Relaxed structures from a DFT study of interstitial N at the 1/2⟨110⟩ 60° dislocation in Cu (Fm-3m)

They can include metastable forms and reference structures, such as a clean host or a free molecule. Learned potentials proposed many of the starting structures, and made any amorphous part.

The defect in the dipole's cell (Cu630N), relaxed in PBEsol with the first 417 atoms held:
631
Lattice="38.3183 0 -0.6299 1.134 24.7042 0.6525 0 0 7.559" pbc="T T T"
Cu 18.339 0.992 -0.262
Cu 22.832 0.849 -0.23
Cu 19.851 2.97 -0.183
Cu 24.316 2.868 -0.147
Cu 25.798 4.902 -0.086
Cu 21.376 4.965 -0.121
Cu 16.905 5.121 -0.135
Cu 22.924 6.986 -0.073
Cu 27.272 6.958 -0.053
Cu 31.613 7.018 -0.056
Cu 18.603 7.118 -0.092
Cu 35.933 7.139 -0.117
Cu 37.722 3.107 0.033
Cu 30.205 4.933 -0.049
Cu 34.618 5.036 -0.019
Cu 24.434 9.028 -0.037
Cu 28.729 9.04 -0.048
Cu 20.152 9.137 -0.045
Cu 25.911 11.092 -0.016
Cu 21.645 11.161 -0.004
Cu 23.115 13.19 0.03
Cu 24.568 15.238 0.063
Cu 20.353 15.375 0.083
Cu 21.868 17.389 0.132
Cu 24.024 19.441 0.17
Cu 1.882 7.311 0.271
Cu 22.476 23.546 0.329
Cu 2.519 1.179 0.718
Cu 0.779 5.183 0.729
Cu 3.948 3.23 0.837
Cu 7.054 1.239 0.867
Cu 20.588 0.906 1.011
Cu 16.083 1.089 0.986
Cu 11.574 1.232 0.953
Cu 8.514 3.272 1.002
Cu 5.376 5.264 1.049
Cu 25.073 0.823 1.06
Cu 22.087 2.905 1.091
Cu 26.544 2.857 1.143
Cu 17.604 3.058 1.067
Cu 13.071 3.241 1.051
Cu 19.151 5.034 1.129
Cu 14.624 5.216 1.125
Cu 9.965 5.306 1.124
Cu 38.073 7.225 1.056
Cu 23.59 4.921 1.154
Cu 28.002 4.907 1.194
Cu 32.408 4.977 1.225
Cu 20.756 7.04 1.176
Cu 25.098 6.959 1.198
Cu 29.444 6.98 1.209
Cu 33.777 7.071 1.185
Cu 16.478 7.215 1.163
Cu 8.213 7.37 1.197
Cu 12.332 7.409 1.169
Cu 26.582 9.021 1.222
Cu 22.288 9.067 1.22
Cu 30.876 9.075 1.191
Cu 18.027 9.23 1.212
Cu 13.807 9.441 1.219
Cu 9.595 9.493 1.25
Cu 36.843 5.107 1.274
Cu 5.38 9.435 1.33
Cu 23.778 11.107 1.253
Cu 19.519 11.247 1.256
Cu 6.79 11.538 1.327
Cu 15.279 11.455 1.26
Cu 11.032 11.574 1.276
Cu 25.239 13.164 1.277
Cu 20.992 13.262 1.296
Cu 16.753 13.47 1.3
Cu 8.23 13.638 1.325
Cu 12.496 13.624 1.302
Cu 22.46 15.28 1.336
Cu 18.243 15.485 1.344
Cu 9.696 15.72 1.333
Cu 13.987 15.659 1.337
Cu 6.839 17.767 1.347
Cu 4.005 7.338 1.35
Cu 23.921 17.324 1.386
Cu 19.789 17.499 1.393
Cu 15.524 17.684 1.382
Cu 11.186 17.778 1.36
Cu 21.692 19.502 1.432
Cu 17.148 19.687 1.429
Cu 8.288 19.837 1.367
Cu 12.703 19.811 1.406
Cu 9.753 21.882 1.421
Cu 6.732 23.905 1.412
Cu 1.119 9.351 1.524
Cu 23.237 21.484 1.509
Cu 18.7 21.659 1.49
Cu 14.21 21.822 1.469
Cu 15.713 23.815 1.548
Cu 11.227 23.913 1.505
Cu 24.729 23.501 1.611
Cu 20.22 23.628 1.573
Cu 1.669 3.186 1.986
Cu 4.785 1.219 2.052
Cu 9.318 1.248 2.18
Cu 13.827 1.177 2.232
Cu 6.231 3.251 2.2
Cu 3.078 5.236 2.17
Cu 22.832 0.849 2.29
Cu 18.339 0.992 2.257
Cu 19.851 2.97 2.336
Cu 15.343 3.156 2.32
Cu 10.794 3.279 2.294
Cu 24.316 2.868 2.373
Cu 25.798 4.902 2.434
Cu 21.376 4.965 2.399
Cu 16.905 5.121 2.384
Cu 7.662 5.286 2.365
Cu 12.299 5.29 2.387
Cu 22.924 6.986 2.447
Cu 18.603 7.118 2.427
Cu 35.933 7.139 2.403
Cu 14.389 7.326 2.424
Cu 10.282 7.41 2.438
Cu 30.205 4.933 2.47
Cu 34.618 5.036 2.501
Cu 27.272 6.958 2.466
Cu 31.613 7.018 2.463
Cu 6.117 7.343 2.503
Cu 24.434 9.028 2.483
Cu 28.729 9.04 2.472
Cu 20.152 9.137 2.475
Cu 15.915 9.339 2.473
Cu 7.49 9.461 2.54
Cu 11.7 9.499 2.49
Cu 25.911 11.092 2.504
Cu 21.645 11.161 2.515
Cu 17.398 11.351 2.517
Cu 13.156 11.537 2.525
Cu 23.115 13.19 2.549
Cu 37.722 3.107 2.552
Cu 4.665 11.505 2.634
Cu 8.911 11.566 2.556
Cu 18.872 13.364 2.558
Cu 6.098 13.609 2.611
Cu 10.362 13.648 2.569
Cu 14.627 13.561 2.56
Cu 24.568 15.238 2.583
Cu 20.353 15.375 2.603
Cu 16.121 15.583 2.602
Cu 7.548 15.706 2.6
Cu 11.843 15.705 2.593
Cu 13.359 17.744 2.632
Cu 9.011 17.784 2.611
Cu 6.086 19.815 2.609
Cu 10.493 19.836 2.647
Cu 7.524 21.876 2.647
Cu 3.256 9.406 2.669
Cu 21.868 17.389 2.652
Cu 17.672 17.601 2.65
Cu 24.025 19.441 2.689
Cu 19.401 19.596 2.692
Cu 14.919 19.76 2.68
Cu 16.449 21.751 2.742
Cu 11.98 21.866 2.709
Cu 8.982 23.918 2.724
Cu 1.882 7.311 2.79
Cu 20.964 21.561 2.758
Cu 22.476 23.546 2.849
Cu 17.964 23.725 2.821
Cu 13.468 23.881 2.791
Cu 2.519 1.179 3.238
Cu 0.779 5.183 3.249
Cu 7.054 1.239 3.387
Cu 3.948 3.23 3.357
Cu 20.588 0.906 3.531
Cu 16.083 1.089 3.505
Cu 11.574 1.232 3.472
Cu 8.514 3.272 3.521
Cu 25.073 0.823 3.579
Cu 22.087 2.905 3.61
Cu 17.604 3.058 3.587
Cu 13.071 3.241 3.571
Cu 19.151 5.034 3.649
Cu 14.624 5.216 3.644
Cu 5.376 5.264 3.569
Cu 9.965 5.306 3.644
Cu 38.073 7.225 3.576
Cu 26.544 2.857 3.662
Cu 23.59 4.921 3.674
Cu 28.002 4.907 3.713
Cu 32.408 4.977 3.744
Cu 20.756 7.04 3.696
Cu 25.098 6.959 3.718
Cu 29.444 6.98 3.729
Cu 33.777 7.071 3.705
Cu 16.478 7.215 3.683
Cu 8.213 7.37 3.717
Cu 12.332 7.409 3.689
Cu 26.582 9.021 3.741
Cu 22.288 9.067 3.739
Cu 30.876 9.075 3.711
Cu 18.027 9.23 3.732
Cu 13.807 9.441 3.739
Cu 36.843 5.107 3.793
Cu 5.38 9.435 3.849
Cu 9.595 9.493 3.769
Cu 23.778 11.107 3.772
Cu 19.519 11.247 3.776
Cu 6.79 11.538 3.847
Cu 15.279 11.455 3.779
Cu 11.032 11.574 3.796
Cu 25.239 13.164 3.796
Cu 20.992 13.262 3.816
Cu 16.753 13.47 3.819
Cu 8.23 13.638 3.844
Cu 12.496 13.624 3.822
Cu 4.005 7.338 3.87
Cu 22.46 15.28 3.855
Cu 18.243 15.485 3.864
Cu 9.696 15.72 3.853
Cu 13.987 15.659 3.857
Cu 23.921 17.324 3.905
Cu 19.789 17.499 3.913
Cu 15.524 17.684 3.902
Cu 6.839 17.767 3.866
Cu 11.186 17.778 3.88
Cu 17.148 19.687 3.948
Cu 8.288 19.837 3.887
Cu 12.703 19.811 3.925
Cu 9.753 21.882 3.941
Cu 6.732 23.905 3.932
Cu 1.119 9.351 4.043
Cu 21.692 19.502 3.951
Cu 23.237 21.484 4.028
Cu 18.7 21.659 4.01
Cu 14.21 21.822 3.989
Cu 11.227 23.913 4.024
Cu 24.729 23.501 4.13
Cu 20.22 23.628 4.093
Cu 15.713 23.815 4.068
Cu 1.669 3.186 4.505
Cu 4.785 1.219 4.571
Cu 9.318 1.248 4.7
Cu 6.231 3.251 4.719
Cu 3.078 5.236 4.69
Cu 22.832 0.849 4.81
Cu 18.339 0.992 4.777
Cu 13.827 1.177 4.751
Cu 15.343 3.156 4.84
Cu 10.794 3.279 4.814
Cu 24.316 2.868 4.892
Cu 19.851 2.97 4.856
Cu 21.376 4.965 4.919
Cu 16.905 5.121 4.904
Cu 7.662 5.286 4.885
Cu 12.299 5.29 4.907
Cu 18.603 7.118 4.947
Cu 35.933 7.139 4.922
Cu 14.389 7.326 4.943
Cu 25.798 4.902 4.953
Cu 30.205 4.933 4.99
Cu 34.618 5.036 5.02
Cu 22.924 6.986 4.966
Cu 27.272 6.958 4.986
Cu 31.613 7.018 4.983
Cu 6.117 7.343 5.022
Cu 10.282 7.41 4.958
Cu 24.434 9.028 5.003
Cu 28.729 9.04 4.992
Cu 20.152 9.137 4.994
Cu 15.915 9.339 4.992
Cu 11.7 9.499 5.01
Cu 25.911 11.092 5.023
Cu 21.645 11.161 5.035
Cu 17.398 11.351 5.037
Cu 13.156 11.537 5.045
Cu 37.722 3.107 5.072
Cu 7.49 9.461 5.06
Cu 8.911 11.566 5.076
Cu 23.115 13.19 5.069
Cu 18.872 13.364 5.078
Cu 6.098 13.609 5.131
Cu 10.362 13.648 5.089
Cu 14.627 13.561 5.08
Cu 24.568 15.238 5.102
Cu 20.353 15.375 5.122
Cu 16.121 15.583 5.122
Cu 7.548 15.706 5.12
Cu 11.843 15.705 5.113
Cu 9.011 17.784 5.13
Cu 6.086 19.815 5.129
Cu 3.256 9.406 5.188
Cu 4.665 11.505 5.153
Cu 21.868 17.389 5.172
Cu 17.672 17.601 5.17
Cu 13.359 17.744 5.151
Cu 24.024 19.441 5.209
Cu 19.401 19.596 5.211
Cu 10.493 19.836 5.167
Cu 14.919 19.76 5.199
Cu 7.524 21.876 5.167
Cu 11.98 21.866 5.229
Cu 8.982 23.918 5.244
Cu 1.882 7.311 5.31
Cu 20.964 21.561 5.278
Cu 16.449 21.751 5.262
Cu 17.964 23.725 5.341
Cu 13.468 23.881 5.311
Cu 22.476 23.546 5.368
Cu 2.519 1.179 5.758
Cu 0.779 5.183 5.768
Cu 7.054 1.239 5.907
Cu 3.948 3.23 5.877
Cu 16.083 1.089 6.025
Cu 11.574 1.232 5.992
Cu 8.514 3.272 6.041
Cu 25.073 0.823 6.099
Cu 20.588 0.906 6.05
Cu 22.087 2.905 6.13
Cu 17.604 3.058 6.107
Cu 13.071 3.241 6.09
Cu 5.376 5.264 6.088
Cu 38.073 7.225 6.096
Cu 26.544 2.857 6.182
Cu 23.59 4.921 6.194
Cu 28.002 4.907 6.233
Cu 19.151 5.034 6.168
Cu 14.624 5.216 6.164
Cu 9.965 5.306 6.164
Cu 20.756 7.04 6.215
Cu 25.098 6.959 6.237
Cu 29.444 6.98 6.249
Cu 33.777 7.071 6.224
Cu 16.478 7.215 6.202
Cu 8.213 7.37 6.236
Cu 12.332 7.409 6.209
Cu 30.876 9.075 6.231
Cu 32.408 4.977 6.264
Cu 36.843 5.107 6.313
Cu 26.582 9.021 6.261
Cu 22.288 9.067 6.259
Cu 18.027 9.23 6.251
Cu 13.807 9.441 6.258
Cu 9.595 9.493 6.289
Cu 23.778 11.107 6.292
Cu 19.519 11.247 6.296
Cu 15.279 11.455 6.299
Cu 11.032 11.574 6.316
Cu 25.239 13.164 6.316
Cu 20.992 13.262 6.335
Cu 16.753 13.47 6.339
Cu 12.496 13.624 6.342
Cu 4.005 7.338 6.389
Cu 5.38 9.435 6.369
Cu 6.79 11.538 6.367
Cu 8.23 13.638 6.364
Cu 22.46 15.28 6.375
Cu 18.243 15.485 6.384
Cu 9.696 15.72 6.373
Cu 13.987 15.659 6.377
Cu 23.921 17.324 6.425
Cu 19.789 17.499 6.433
Cu 15.524 17.684 6.422
Cu 6.839 17.767 6.386
Cu 11.186 17.778 6.4
Cu 8.288 19.837 6.406
Cu 12.703 19.811 6.445
Cu 21.692 19.502 6.471
Cu 17.148 19.687 6.468
Cu 23.237 21.484 6.548
Cu 18.7 21.659 6.53
Cu 14.21 21.822 6.509
Cu 9.753 21.882 6.461
Cu 6.732 23.905 6.452
Cu 11.227 23.913 6.544
Cu 1.119 9.351 6.563
Cu 24.729 23.501 6.65
Cu 20.22 23.628 6.614
Cu 15.713 23.815 6.588
Cu 1.669 3.186 7.025
Cu 4.785 1.219 7.091
Cu 9.318 1.248 7.22
Cu 6.231 3.251 7.239
Cu 3.078 5.236 7.209
Cu 13.827 1.177 7.271
Cu 10.794 3.279 7.334
Cu 15.343 3.156 7.359
Cu 7.662 5.286 7.405
Cu 12.299 5.29 7.426
Cu 6.117 7.343 7.542
Cu 14.389 7.326 7.463
Cu 10.282 7.41 7.478
Cu 15.915 9.339 7.512
Cu 11.7 9.499 7.53
Cu 7.49 9.461 7.58
Cu 17.398 11.351 7.556
Cu 13.156 11.537 7.565
Cu 8.911 11.566 7.595
Cu 18.872 13.364 7.599
Cu 10.362 13.648 7.61
Cu 14.627 13.561 7.599
Cu 16.121 15.583 7.641
Cu 7.548 15.706 7.64
Cu 11.843 15.705 7.633
Cu 6.086 19.815 7.648
Cu 3.256 9.406 7.708
Cu 4.665 11.505 7.673
Cu 6.098 13.609 7.651
Cu 17.672 17.601 7.689
Cu 13.359 17.744 7.671
Cu 9.011 17.784 7.651
Cu 19.401 19.596 7.732
Cu 10.493 19.836 7.686
Cu 14.919 19.76 7.72
Cu 7.524 21.876 7.688
Cu 11.98 21.866 7.75
Cu 20.964 21.561 7.798
Cu 16.449 21.751 7.781
Cu 8.982 23.918 7.763
Cu 13.468 23.881 7.83
Cu 17.964 23.725 7.86
Cu 37.303 9.259 -0.251
Cu 27.311 0.833 -0.18
Cu 34.447 11.226 -0.173
Cu 28.77 2.877 -0.091
Cu 33.021 9.12 -0.105
Cu 30.174 11.14 -0.063
Cu 31.605 13.242 -0.09
Cu 33.014 15.327 -0.127
Cu 31.818 0.877 -0.042
Cu 36.313 1.022 0.015
Cu 33.233 2.951 -0.02
Cu 27.361 13.179 -0.006
Cu 28.783 15.288 0.003
Cu 30.167 17.411 0.021
Cu 25.979 17.332 0.107
Cu 32.956 19.582 0.065
Cu 28.594 19.456 0.161
Cu 25.507 21.46 0.258
Cu 30.028 21.51 0.289
Cu 26.978 23.496 0.364
Cu 31.484 23.561 0.455
Cu 37.828 19.648 0.734
Cu 34.619 21.559 0.664
Cu 39.164 21.74 0.699
Cu 36.033 23.636 0.663
Cu 38.015 13.432 0.926
Cu 36.581 17.492 0.903
Cu 36.585 11.295 1.004
Cu 35.169 15.354 1.029
Cu 29.556 0.86 1.128
Cu 35.164 9.181 1.097
Cu 33.74 13.273 1.103
N 34.333 18.797 1.08
Cu 31.003 2.9 1.214
Cu 28.043 11.109 1.226
Cu 32.308 11.177 1.152
Cu 29.483 13.214 1.22
Cu 30.899 15.32 1.21
Cu 32.274 17.408 1.195
Cu 34.062 0.938 1.253
Cu 35.47 3.024 1.261
Cu 26.676 15.25 1.299
Cu 28.058 17.37 1.337
Cu 2.238 23.815 1.333
Cu 2.534 11.46 1.448
Cu 3.966 13.568 1.404
Cu 5.403 15.674 1.37
Cu 2.522 17.681 1.402
Cu 26.326 19.432 1.424
Cu 30.839 19.487 1.427
Cu 3.895 19.776 1.351
Cu 5.299 21.851 1.358
Cu 1.12 15.564 1.479
Cu 27.772 21.473 1.529
Cu 32.28 21.555 1.609
Cu 29.229 23.52 1.651
Cu 0.26 1.114 1.933
Cu 33.771 23.554 1.886
Cu 38.308 23.743 1.943
Cu 36.939 21.676 1.953
Cu 38.693 17.617 2.089
Cu 35.739 19.588 2.091
Cu 38.718 11.39 2.169
Cu 37.301 15.475 2.194
Cu 27.309 0.836 2.338
Cu 37.303 9.259 2.269
Cu 35.882 13.333 2.275
Cu 28.769 2.881 2.427
Cu 33.021 9.12 2.416
Cu 34.446 11.227 2.35
Cu 31.607 13.243 2.431
Cu 33.022 15.328 2.4
Cu 34.448 17.341 2.356
Cu 31.815 0.875 2.478
Cu 36.317 1.025 2.536
Cu 33.233 2.951 2.5
Cu 30.174 11.139 2.456
Cu 27.361 13.178 2.514
Cu 28.783 15.285 2.523
Cu 30.165 17.402 2.542
Cu 25.978 17.332 2.626
Cu 4.678 17.732 2.628
Cu 1.707 19.724 2.619
Cu 3.078 21.806 2.602
Cu 4.485 23.873 2.625
Cu 1.83 13.513 2.732
Cu 3.26 15.629 2.674
Cu 28.606 19.455 2.682
Cu 33.185 19.531 2.68
Cu 25.504 21.46 2.777
Cu 30.031 21.508 2.809
Cu 26.977 23.497 2.882
Cu 31.483 23.556 2.976
Cu 34.642 21.549 3.194
Cu 39.172 21.744 3.225
Cu 36.036 23.643 3.183
Cu 37.853 19.654 3.285
Cu 38.015 13.434 3.444
Cu 36.585 11.299 3.524
Cu 36.578 17.517 3.451
Cu 29.552 0.87 3.644
Cu 35.165 9.179 3.616
Cu 33.742 13.28 3.627
Cu 35.174 15.366 3.56
Cu 31.004 2.901 3.734
Cu 28.044 11.107 3.745
Cu 32.308 11.18 3.673
Cu 29.483 13.211 3.739
Cu 30.899 15.32 3.731
Cu 32.289 17.429 3.711
Cu 34.062 0.937 3.773
Cu 35.47 3.022 3.781
Cu 26.675 15.25 3.818
Cu 3.965 13.569 3.923
Cu 5.403 15.674 3.889
Cu 28.054 17.369 3.853
Cu 2.521 17.682 3.922
Cu 26.328 19.432 3.943
Cu 30.891 19.49 3.926
Cu 3.895 19.777 3.873
Cu 5.302 21.852 3.879
Cu 2.238 23.817 3.856
Cu 2.534 11.459 3.967
Cu 1.121 15.565 3.998
Cu 27.768 21.477 4.046
Cu 32.311 21.544 4.112
Cu 29.225 23.527 4.167
Cu 33.774 23.558 4.406
Cu 0.254 1.107 4.454
Cu 35.583 19.547 4.545
Cu 36.9 21.642 4.469
Cu 38.291 23.727 4.462
Cu 38.701 17.611 4.615
Cu 38.718 11.391 4.689
Cu 37.31 15.474 4.713
Cu 37.303 9.26 4.788
Cu 35.883 13.337 4.797
Cu 34.417 17.411 4.826
Cu 27.311 0.834 4.86
Cu 28.769 2.88 4.949
Cu 33.021 9.121 4.935
Cu 34.447 11.225 4.868
Cu 33.023 15.347 4.919
Cu 31.818 0.878 5
Cu 33.234 2.951 5.019
Cu 30.176 11.142 4.976
Cu 27.362 13.179 5.033
Cu 31.609 13.25 4.951
Cu 28.783 15.287 5.042
Cu 36.313 1.019 5.055
Cu 25.98 17.332 5.147
Cu 30.155 17.409 5.053
Cu 4.677 17.731 5.147
Cu 1.704 19.721 5.149
Cu 3.077 21.804 5.123
Cu 4.483 23.872 5.145
Cu 3.262 15.627 5.193
Cu 28.604 19.459 5.191
Cu 33.138 19.52 5.176
Cu 1.831 13.512 5.251
Cu 25.505 21.46 5.298
Cu 30.027 21.521 5.314
Cu 26.978 23.496 5.404
Cu 31.479 23.573 5.479
Cu 34.604 21.521 5.702
Cu 39.147 21.728 5.74
Cu 36.026 23.627 5.7
Cu 37.791 19.639 5.793
Cu 36.549 17.517 5.95
Cu 36.585 11.296 6.043
Cu 38.016 13.432 5.965
Cu 35.165 9.179 6.136
Cu 33.743 13.279 6.141
Cu 35.169 15.37 6.069
Cu 29.557 0.862 6.166
Cu 32.308 11.18 6.192
Cu 30.894 15.323 6.248
Cu 32.268 17.43 6.21
Cu 34.063 0.935 6.292
Cu 31.003 2.903 6.253
Cu 35.47 3.022 6.3
Cu 28.043 11.108 6.265
Cu 29.482 13.212 6.259
Cu 26.675 15.251 6.338
Cu 3.965 13.568 6.443
Cu 5.404 15.673 6.409
Cu 28.059 17.373 6.377
Cu 2.526 17.679 6.444
Cu 30.818 19.498 6.434
Cu 3.897 19.776 6.393
Cu 5.301 21.852 6.398
Cu 2.229 23.81 6.374
Cu 2.534 11.459 6.487
Cu 1.124 15.562 6.519
Cu 26.329 19.433 6.461
Cu 27.774 21.475 6.566
Cu 32.258 21.591 6.615
Cu 29.23 23.521 6.69
Cu 33.773 23.554 6.922
Cu 0.254 1.107 6.973
Cu 35.538 19.547 7.047
Cu 36.887 21.635 6.991
Cu 38.289 23.725 6.981
Cu 38.691 17.609 7.124
Cu 38.718 11.389 7.208
Cu 37.303 15.47 7.227
Cu 35.883 13.331 7.314
Cu 34.412 17.355 7.299
Cu 3.072 21.802 7.639
Cu 3.261 15.627 7.715
Cu 4.68 17.73 7.668
Cu 1.698 19.718 7.658
Cu 4.483 23.872 7.664
Cu 1.831 13.512 7.772

The defect in the perfect supercell (Cu243N), relaxed in PBEsol with the first 33 atoms held:
244
Lattice="19.6389 0 1.2598 10.9105 18.5157 1.2598 0 0 7.559" pbc="T T T"
Cu 8.001 2.057 1.26
Cu 5.092 4.115 1.26
Cu 9.456 4.115 1.26
Cu 7.274 4.115 2.52
Cu 4.364 6.172 2.52
Cu 13.093 6.172 2.52
Cu 21.821 6.172 2.52
Cu 18.912 8.229 2.52
Cu 8.001 2.057 3.78
Cu 5.092 4.115 3.78
Cu 9.456 4.115 3.78
Cu 16.729 8.229 3.78
Cu 21.094 8.229 3.78
Cu 18.184 10.287 3.78
Cu 7.274 4.115 5.039
Cu 4.364 6.172 5.039
Cu 13.093 6.172 5.039
Cu 21.821 6.172 5.039
Cu 18.912 8.229 5.039
Cu 8.001 2.057 6.299
Cu 5.092 4.115 6.299
Cu 9.456 4.115 6.299
Cu 16.729 8.229 6.299
Cu 21.094 8.229 6.299
Cu 18.184 10.287 6.299
Cu 7.274 4.115 7.559
Cu 4.364 6.172 7.559
Cu 13.093 6.172 7.559
Cu 21.821 6.172 7.559
Cu 18.912 8.229 7.559
Cu 16.729 8.229 8.819
Cu 21.094 8.229 8.819
Cu 18.184 10.287 8.819
Cu 2.197 0.009 1.259
Cu 6.55 0.001 1.26
Cu 10.907 0 1.261
Cu 15.257 0.028 1.251
Cu 3.643 2.06 1.259
Cu 12.364 2.058 1.261
Cu 16.725 2.077 1.259
Cu 13.819 4.121 1.26
Cu 6.546 6.168 1.26
Cu 10.912 6.167 1.261
Cu 15.274 6.178 1.26
Cu 8.002 8.22 1.259
Cu 12.367 8.223 1.26
Cu 9.463 10.269 1.259
Cu 13.822 10.286 1.26
Cu 10.93 12.316 1.251
Cu 12.402 14.395 1.25
Cu 27.591 14.323 2.444
Cu 29.154 16.534 2.443
Cu 0.02 0.026 2.524
Cu 4.374 0.002 2.521
Cu 8.728 0 2.519
Cu 13.085 0.003 2.521
Cu 17.455 0.045 2.52
Cu 1.462 2.068 2.521
Cu 5.823 2.058 2.52
Cu 10.181 2.058 2.52
Cu 14.542 2.073 2.52
Cu 18.915 2.072 2.519
Cu 2.912 4.118 2.52
Cu 11.638 4.113 2.521
Cu 16 4.127 2.52
Cu 20.367 4.12 2.52
Cu 8.729 6.169 2.52
Cu 17.457 6.176 2.52
Cu 5.819 8.224 2.519
Cu 10.185 8.218 2.519
Cu 14.547 8.231 2.519
Cu 23.274 8.226 2.52
Cu 7.272 10.272 2.521
Cu 11.644 10.272 2.521
Cu 16.005 10.286 2.52
Cu 20.363 10.286 2.52
Cu 24.724 10.277 2.519
Cu 8.732 12.3 2.521
Cu 13.102 12.341 2.52
Cu 17.459 12.344 2.521
Cu 21.813 12.342 2.519
Cu 26.168 12.318 2.516
Cu 10.29 14.332 2.516
Cu 14.567 14.403 2.518
Cu 18.91 14.401 2.52
Cu 23.258 14.399 2.52
Cu 11.682 16.472 2.519
Cu 16.014 16.461 2.52
Cu 20.361 16.458 2.52
Cu 24.696 16.464 2.513
Cu 2.196 0.003 3.782
Cu 6.552 0.001 3.779
Cu 10.907 -0.001 3.779
Cu 15.257 0.028 3.789
Cu 3.642 2.059 3.78
Cu 12.364 2.058 3.78
Cu 16.723 2.076 3.781
Cu 13.818 4.121 3.78
Cu 18.183 4.124 3.78
Cu 6.547 6.169 3.78
Cu 10.912 6.166 3.78
Cu 15.274 6.178 3.779
Cu 19.64 6.176 3.78
Cu 8.001 8.22 3.78
Cu 12.367 8.223 3.78
Cu 9.461 10.268 3.781
Cu 13.822 10.286 3.78
Cu 22.543 10.284 3.78
Cu 10.93 12.317 3.789
Cu 15.279 12.345 3.779
Cu 19.637 12.343 3.779
Cu 23.99 12.336 3.781
Cu 12.402 14.396 3.788
Cu 16.737 14.402 3.78
Cu 21.084 14.399 3.78
Cu 25.416 14.388 3.781
N 28.368 15.431 3.78
Cu 13.84 16.461 3.78
Cu 18.188 16.459 3.78
Cu 22.531 16.457 3.782
Cu 26.808 16.529 3.785
Cu 0.004 0.007 5.039
Cu 4.378 0.001 5.04
Cu 8.728 0.001 5.038
Cu 13.078 0.007 5.044
Cu 17.449 0.033 5.048
Cu 1.455 2.058 5.038
Cu 5.822 2.058 5.04
Cu 10.182 2.058 5.038
Cu 14.54 2.07 5.041
Cu 18.91 2.073 5.043
Cu 2.909 4.114 5.039
Cu 11.638 4.114 5.039
Cu 16 4.127 5.038
Cu 20.367 4.12 5.04
Cu 8.728 6.166 5.039
Cu 17.456 6.178 5.04
Cu 5.818 8.223 5.041
Cu 10.186 8.217 5.038
Cu 14.547 8.23 5.038
Cu 23.274 8.227 5.039
Cu 7.274 10.271 5.043
Cu 11.646 10.273 5.041
Cu 16.004 10.286 5.038
Cu 20.363 10.285 5.04
Cu 24.724 10.276 5.041
Cu 8.737 12.311 5.048
Cu 13.107 12.337 5.044
Cu 17.459 12.344 5.039
Cu 21.812 12.341 5.041
Cu 26.167 12.317 5.046
Cu 14.565 14.399 5.043
Cu 18.911 14.401 5.04
Cu 23.258 14.399 5.041
Cu 11.67 16.462 5.046
Cu 16.012 16.459 5.038
Cu 20.359 16.459 5.04
Cu 27.584 14.327 5.118
Cu 10.205 14.386 5.059
Cu 24.696 16.464 5.05
Cu 29.146 16.538 5.117
Cu 2.197 0.006 6.295
Cu 6.554 0.001 6.3
Cu 10.901 0.003 6.3
Cu 15.263 0.014 6.3
Cu 3.642 2.061 6.298
Cu 12.359 2.063 6.299
Cu 16.724 2.08 6.3
Cu 13.817 4.121 6.299
Cu 18.183 4.129 6.3
Cu 6.546 6.168 6.3
Cu 10.912 6.166 6.299
Cu 15.274 6.178 6.299
Cu 19.639 6.176 6.299
Cu 8.002 8.216 6.299
Cu 12.368 8.223 6.3
Cu 9.463 10.264 6.299
Cu 13.827 10.281 6.3
Cu 22.544 10.284 6.301
Cu 10.925 12.33 6.3
Cu 15.286 12.341 6.299
Cu 19.633 12.343 6.299
Cu 23.99 12.339 6.304
Cu 12.385 14.397 6.298
Cu 16.739 14.401 6.3
Cu 21.086 14.4 6.298
Cu 25.427 14.397 6.311
Cu 13.842 16.46 6.299
Cu 18.184 16.459 6.299
Cu 22.533 16.461 6.304
Cu 26.891 16.473 6.322
Cu 10.207 14.388 7.538
Cu 11.671 16.463 7.548
Cu 0.02 0.028 7.553
Cu 4.375 0.003 7.558
Cu 8.728 0 7.56
Cu 13.08 0.007 7.556
Cu 17.45 0.033 7.552
Cu 1.462 2.068 7.557
Cu 5.822 2.059 7.559
Cu 10.181 2.058 7.561
Cu 14.54 2.071 7.558
Cu 18.913 2.074 7.555
Cu 2.912 4.117 7.559
Cu 11.638 4.114 7.561
Cu 15.999 4.128 7.561
Cu 20.368 4.121 7.558
Cu 8.73 6.166 7.559
Cu 17.457 6.179 7.56
Cu 5.819 8.224 7.559
Cu 10.186 8.218 7.56
Cu 14.548 8.23 7.559
Cu 23.276 8.23 7.56
Cu 7.276 10.272 7.556
Cu 11.646 10.274 7.558
Cu 16.004 10.286 7.56
Cu 20.364 10.286 7.559
Cu 24.731 10.286 7.561
Cu 8.738 12.312 7.551
Cu 13.109 12.337 7.555
Cu 17.458 12.343 7.56
Cu 21.809 12.343 7.559
Cu 26.183 12.337 7.56
Cu 14.565 14.399 7.555
Cu 18.913 14.401 7.56
Cu 23.256 14.4 7.56
Cu 27.634 14.39 7.561
Cu 16.012 16.459 7.56
Cu 20.358 16.459 7.559
Cu 24.713 16.463 7.562
Cu 29.104 16.47 7.559
Cu 18.185 4.124 8.818
Cu 19.639 6.176 8.819
Cu 22.544 10.285 8.818
Cu 15.28 12.345 8.82
Cu 19.635 12.342 8.82
Cu 23.991 12.341 8.817
Cu 16.738 14.401 8.818
Cu 21.085 14.401 8.821
Cu 25.428 14.398 8.813
Cu 13.84 16.461 8.817
Cu 18.186 16.459 8.818
Cu 22.533 16.46 8.816
Cu 26.893 16.474 8.8
